Relaxed surfaces of TlI (Cmcm)

Miller indices refer to the conventional cell with roughly a = 4.6 Å, b = 12.8 Å, c = 5.2 Å. A slab's termination, or an adsorbate's site, needn't be the most stable one. Unless it was free, the lattice is the bulk crystal's, which may come from another functional.

A (131) slab (12 I and 12 Tl atoms), relaxed in r2SCAN+rVV10:
24
Lattice="6.9573 0 0 -2.4542 8.2602 0 0 0 30.1548" pbc="T T F"
Tl 1.773 0.918 7.378
I 5.231 1.116 7.474
I 1.676 3.523 9.305
Tl 5.149 3.637 9.552
Tl 2.905 6.973 9.863
I -0.524 7.297 10.108
I 5.457 1.345 11.98
Tl 1.991 1.655 12.196
Tl 0.05 4.86 12.591
I 3.543 5.131 12.832
I 0.065 7.434 14.656
Tl 3.54 7.727 14.912
Tl 3.966 2.69 15.242
I 0.483 2.982 15.499
I 3.962 5.285 17.323
Tl 0.498 5.557 17.564
Tl 1.011 0.502 17.958
I 4.502 0.811 18.175
I 1.071 3.119 20.047
Tl 4.6 3.444 20.292
Tl 2.356 6.78 20.603
I -1.128 6.893 20.85
I 4.728 1.041 22.681
Tl 1.229 1.238 22.777

A (111) slab (10 I and 10 Tl atoms), relaxed in r2SCAN+rVV10:
20
Lattice="6.9573 0 0 1.501 6.6696 0 0 0 28.6715" pbc="T T F"
I 3.61 3.209 7.326
Tl 7.011 2.842 7.377
I 7.111 6.084 8.092
Tl 3.644 6.329 8.21
Tl 3.984 1.982 10.484
I 7.468 2.374 10.647
I 3.982 5.215 11.37
Tl 7.466 5.627 11.481
Tl 0.98 1.099 13.876
I 4.459 1.476 13.959
I 0.997 4.304 14.712
Tl 4.476 4.68 14.796
Tl 4.947 0.152 17.19
I 1.474 0.565 17.301
I 4.946 3.405 18.025
Tl 1.472 3.797 18.187
Tl 3.313 6.12 20.461
I 6.803 6.365 20.579
I 1.846 2.57 21.345
Tl 5.403 2.938 21.295

A (112) slab (14 I and 14 Tl atoms), relaxed in r2SCAN+rVV10:
28
Lattice="6.8364 0 0 -3.0552 10.0861 0 0 0 29.6047" pbc="T T F"
Tl 0.018 8.872 7.553
I 3.114 9.768 7.897
I 0.894 5.779 8.37
Tl 3.998 6.645 9.076
Tl 1.139 2.538 9.502
I 4.438 3.303 10.04
I -0.585 9.415 10.733
Tl 5.611 0.291 11.238
Tl -0.241 6.068 11.659
I 2.914 7.02 12.233
I 0.92 3.009 12.872
Tl 4.09 3.918 13.394
Tl -1.793 9.796 13.969
I 4.389 0.643 14.538
I -0.608 6.715 15.066
Tl 2.519 7.648 15.636
Tl -0.309 3.44 16.211
I 2.861 4.348 16.732
I 0.867 0.338 17.372
Tl 4.022 1.29 17.946
Tl -1.829 7.067 18.367
I 1.311 8.029 18.871
I -0.657 4.055 19.565
Tl 2.642 4.819 20.103
Tl 6.619 0.713 20.528
I 2.887 1.579 21.234
I 4.449 7.676 21.707
Tl 0.708 8.572 22.052

A (112) slab (14 I and 14 Tl atoms), relaxed in r2SCAN+rVV10:
28
Lattice="6.8364 0 0 -3.0552 10.0861 0 0 0 29.4785" pbc="T T F"
I -0.661 9.415 7.367
Tl 5.539 0.07 7.947
Tl -0.421 6.255 8.325
I 2.842 6.97 8.842
I 0.748 2.967 9.457
Tl 3.838 3.896 10.082
Tl -1.781 9.808 10.513
I 4.405 0.608 11.142
I -0.634 6.661 11.65
Tl 2.539 7.628 12.233
Tl -0.262 3.341 12.696
I 2.892 4.301 13.264
I 0.912 0.308 13.994
Tl 4.049 1.234 14.553
Tl -1.795 7.075 14.925
I 1.342 8 15.485
I -0.639 4.008 16.214
Tl 2.515 4.968 16.782
Tl 6.551 0.681 17.246
I 2.888 1.647 17.829
I -2.151 7.7 18.337
Tl 0.979 8.587 18.966
Tl 5.252 4.413 19.397
I 1.506 5.341 20.021
I 6.249 1.338 20.637
Tl 2.675 2.053 21.153
Tl 3.551 8.238 21.532
I -0.14 8.979 22.112

A (131) slab (12 I and 12 Tl atoms), relaxed in r2SCAN+rVV10:
24
Lattice="6.9573 0 0 -2.4542 8.2602 0 0 0 28.6659" pbc="T T F"
I 1.656 3.499 7.283
Tl 5.158 3.879 7.658
Tl 2.716 6.799 7.803
I -0.565 7.193 8.125
I 5.396 1.344 9.818
Tl 1.927 1.604 10.043
Tl 0.108 4.835 10.602
I 3.53 5.192 10.678
I 0.09 7.417 12.633
Tl 3.553 7.787 12.784
Tl 3.947 2.663 13.117
I 0.512 2.947 13.498
I 3.992 5.313 15.168
Tl 0.557 5.597 15.549
Tl 0.95 0.473 15.882
I 4.413 0.843 16.033
I 0.973 3.069 17.988
Tl 4.395 3.425 18.064
Tl 2.576 6.656 18.623
I -0.893 6.916 18.848
I 5.068 1.067 20.541
Tl 1.788 1.461 20.862
Tl -0.655 4.381 21.008
I 2.847 4.761 21.383
